Relaxed point defects in Hf4BN3 (Pm-3m)

Each is one defect in a periodic cell, named by the atoms that it adds and removes. Nearby atoms may have rearranged, and its site needn't be the most stable one. Unless it was free, the lattice is the bulk crystal's, which may come from another functional.

Ge in place of one Hf atom (B9GeHf35N27), relaxed in r2SCAN:
72
Lattice="0 -4.592 -9.184 -9.184 0 4.592 -4.592 9.184 0" pbc="T T T"
N -4.589 -4.59 -6.887
Hf -4.588 -2.303 -6.882
B -2.287 -2.3 -6.892
Hf -6.885 0.002 -6.887
N -4.586 0 -6.884
Hf -2.298 0.001 -6.895
B -6.879 2.304 -6.89
Hf -4.589 2.295 -6.894
Hf -6.878 4.594 -6.895
N -4.582 4.596 -6.788
Ge -9.177 -4.589 -4.591
Hf -6.882 -2.301 -4.59
N -4.586 -2.292 -4.593
Hf -2.284 -2.289 -4.591
N -9.182 -2.195 -4.597
N -11.477 0.002 -4.591
N -6.883 -0.009 -4.606
Hf -4.613 0.026 -4.566
N -2.295 -0.001 -4.593
Hf -9.149 0.065 -4.565
Hf -11.485 2.304 -4.591
N -9.192 2.318 -4.604
Hf -6.873 2.305 -4.588
N -4.574 2.297 -4.602
N -11.38 4.6 -4.593
Hf -9.118 4.568 -4.56
N -6.864 4.607 -4.603
Hf -4.615 4.563 -4.528
Hf -9.181 -2.302 -2.302
B -6.89 -2.297 -2.301
Hf -4.589 -2.294 -2.295
N -9.194 -0.01 -2.315
Hf -6.892 0.005 -2.307
N -4.577 -0.013 -2.296
Hf -2.285 0.002 -2.297
B -11.48 2.304 -2.3
Hf -9.178 2.31 -2.302
B -6.885 2.298 -2.295
Hf -4.591 2.286 -2.287
B -2.289 2.292 -2.289
Hf -11.484 4.593 -2.292
N -9.192 4.609 -2.293
Hf -6.877 4.591 -2.283
N -4.575 4.606 -2.274
B -6.879 6.893 -2.289
Hf -4.588 6.898 -2.288
Hf -9.155 0.033 -0.062
N -9.181 -2.294 0.001
N -6.905 -0.011 0.013
Hf -4.652 0.028 -0.03
N -2.393 -0.004 0.003
Hf -11.477 2.298 0.001
N -9.196 2.299 0.013
Hf -6.897 2.291 -0.001
N -4.577 2.278 0.014
Hf -2.285 2.291 0.001
Hf -4.62 4.531 -0.025
N -11.474 4.596 0.004
Hf -9.156 4.57 -0.023
N -6.886 4.605 0.016
N -4.587 6.791 0.007
Hf -11.485 6.885 0.002
N -9.183 6.888 0.004
Hf -6.887 6.897 0.001
N -9.186 0 2.199
Hf -6.892 0.002 2.305
Hf -9.18 2.301 2.304
B -6.89 2.292 2.301
Hf -11.471 4.595 2.306
N -9.183 4.596 2.295
B -11.482 6.895 2.303
Hf -9.181 6.899 2.292

Ge in place of one B atom (B8GeHf36N27), relaxed in r2SCAN:
72
Lattice="0 -4.592 -9.184 -9.184 0 4.592 -4.592 9.184 0" pbc="T T T"
N -2.293 -0.005 -9.179
Hf -4.603 -2.294 -6.902
B -2.339 -2.303 -6.89
N -4.595 -0.002 -6.887
Hf -2.308 -0.012 -6.887
B -6.885 2.298 -6.886
Hf -4.595 2.285 -6.888
N -9.183 4.592 -6.886
Hf -6.896 4.586 -6.889
N -4.602 4.581 -6.883
Hf -6.886 -2.291 -4.732
N -9.194 -2.298 -4.604
N -4.582 -2.294 -4.603
Hf -2.293 -2.294 -4.591
Hf -9.178 -0.003 -4.586
N -6.888 0.015 -4.604
Hf -4.595 -0.003 -4.587
N -2.292 -0.001 -4.588
Hf -11.477 2.282 -4.576
N -9.178 2.299 -4.588
Hf -6.882 2.309 -4.598
N -4.588 2.298 -4.591
Hf -2.295 2.287 -4.583
Hf -13.767 4.595 -4.586
N -11.477 4.582 -4.597
Hf -9.186 4.599 -4.585
N -6.886 4.596 -4.593
Hf -4.584 4.6 -4.592
N -4.595 6.89 -4.579
Hf -9.322 -2.295 -2.298
Ge -6.885 -2.294 -2.295
N -9.193 0.008 -2.295
N -4.575 0.016 -2.298
Hf -2.281 0.01 -2.292
Hf -6.882 0.143 -2.296
B -11.48 2.252 -2.286
Hf -9.181 2.297 -2.295
B -6.881 2.344 -2.304
Hf -4.582 2.311 -2.294
B -2.292 2.298 -2.295
Hf -11.48 4.452 -2.294
N -9.169 4.587 -2.295
Hf -6.869 4.608 -2.295
N -4.582 4.598 -2.295
Hf -9.039 6.891 -2.292
B -6.839 6.899 -2.292
Hf -4.574 6.89 -2.279
Hf -9.175 -0.004 -0.003
N -6.884 0.014 0.008
Hf -4.594 -0.001 -0.005
N -2.293 0.002 0.002
N -9.183 2.297 -0.001
Hf -6.884 2.314 -0.013
N -4.592 2.298 -0.005
Hf -2.305 2.299 -0.005
N -11.473 4.58 0.014
Hf -9.182 4.6 -0.004
N -6.884 4.6 -0.003
Hf -4.589 4.595 0
N -9.167 6.894 0.015
Hf -6.872 6.889 0.007
N -4.584 6.889 0.008
Hf -11.476 6.886 0.143
N -9.178 0.005 2.296
Hf -6.885 0.002 2.298
Hf -9.188 2.301 2.286
B -6.893 2.301 2.251
Hf -11.477 4.588 2.31
N -9.181 4.594 2.297
Hf -6.883 4.6 2.285
B -11.467 6.887 2.343
Hf -9.173 6.888 2.309

Ge in place of one N atom (B9GeHf36N26), relaxed in r2SCAN:
72
Lattice="0 -4.592 -9.184 -9.184 0 4.592 -4.592 9.184 0" pbc="T T T"
Hf -4.592 -2.298 -6.886
B -2.296 -2.297 -6.887
N -4.592 0 -6.888
Hf -2.298 -0.008 -6.869
B -6.888 2.297 -6.889
Hf -4.592 2.298 -6.89
Hf -6.888 4.592 -6.888
N -4.61 4.591 -6.854
N -9.211 -2.264 -4.593
N -4.565 -2.257 -4.592
Hf -2.278 -2.286 -4.591
Hf -6.881 -2.134 -4.596
Hf -9.184 0 -4.592
N -6.882 0.049 -4.597
Hf -4.567 0.011 -4.595
N -2.297 -0.001 -4.591
Hf -11.487 2.134 -4.588
N -9.157 2.264 -4.591
Hf -6.867 2.293 -4.593
N -4.583 2.299 -4.588
Hf -2.293 2.281 -4.584
Ge -11.48 4.592 -4.592
Hf -9.008 4.593 -4.588
N -6.819 4.596 -4.588
Hf -4.614 4.593 -4.579
Hf -9.185 -2.297 -2.302
B -6.887 -2.279 -2.283
N -9.184 -0.001 -2.302
Hf -6.887 0.009 -2.286
N -4.599 0.004 -2.307
Hf -2.313 -0.002 -2.311
B -11.48 2.278 -2.278
Hf -9.181 2.298 -2.297
B -6.886 2.3 -2.298
Hf -4.592 2.296 -2.296
B -2.298 2.292 -2.294
N -9.157 4.594 -2.257
Hf -6.871 4.594 -2.281
N -4.585 4.588 -2.285
Hf -9.182 6.885 -2.299
B -6.888 6.888 -2.296
Hf -4.595 6.892 -2.293
Hf -11.477 4.59 -2.131
N -9.178 -2.29 0
Hf -9.214 0 -0.013
N -6.899 0.005 -0.049
Hf -4.57 -0.001 -0.013
N -2.365 -0.004 -0.004
Hf -0.176 -0.001 -0.004
N -9.184 2.296 0
Hf -6.891 2.311 -0.008
N -4.601 2.293 -0.004
Hf -2.317 2.299 0.001
N -2.302 4.543 0.005
N -11.469 4.587 0.049
Hf -9.154 4.592 0.013
N -6.887 4.593 -0.001
Hf -4.617 4.581 0.003
N -4.619 6.849 0
Hf -11.48 6.888 0
N -9.19 6.883 0
Hf -6.906 6.878 -0.001
Hf -6.892 0.002 2.131
N -9.211 -0.002 2.257
N -4.574 0.001 2.262
Hf -9.187 2.294 2.297
B -6.888 2.314 2.278
Hf -11.481 4.583 2.286
N -9.184 4.593 2.302
Hf -6.886 4.6 2.277
B -11.482 6.871 2.283
Hf -9.183 6.889 2.302
